Relaxed crystal structures

ZrIr (Cmcm), relaxed in r2SCAN:
{"group": "Cmcm", "cell": {"a": 3.412, "b": 19.725, "c": 4.35}, "sites": [["Zr", "4c", 0, 0.0611, 0.25], ["Zr", "4c", 0, 0.8049, 0.25], ["Ir", "4c", 0, 0.4435, 0.25], ["Ir", "4c", 0, 0.6679, 0.25]]}

Zr3As2 (Pnma), relaxed in r2SCAN:
{"group": "Pnma", "cell": {"a": 10.59, "b": 3.763, "c": 10.144}, "sites": [["Zr", "4c", 0.0442, 0.25, 0.1257], ["Zr", "4c", 0.2154, 0.25, 0.7966], ["Zr", "4c", 0.375, 0.25, 0.0677], ["As", "4c", 0.3061, 0.25, 0.5013], ["As", "4c", 0.4723, 0.25, 0.8212]]}

Zr7As4 (C2/m), relaxed in r2SCAN:
{"group": "C2/m", "cell": {"a": 16.261, "b": 3.703, "c": 15.118, "beta": 104.88}, "sites": [["Zr", "2a", 0, 0, 0], ["Zr", "2d", 0, 0.5, 0.5], ["Zr", "4i", 0.0031, 0, 0.6642], ["Zr", "4i", 0.1793, 0, 0.5435], ["Zr", "4i", 0.1953, 0, 0.3082], ["Zr", "4i", 0.2056, 0, 0.7962], ["Zr", "4i", 0.3384, 0, 0.0325], ["Zr", "4i", 0.4299, 0, 0.8336], ["As", "4i", 0.062, 0, 0.8503], ["As", "4i", 0.1781, 0, 0.1088], ["As", "4i", 0.3698, 0, 0.34], ["As", "4i", 0.3729, 0, 0.6002]]}

W (Im-3m), relaxed in r2SCAN:
{"group": "Im-3m", "cell": {"a": 3.169}, "sites": [["W", "2a", 0, 0, 0]]}
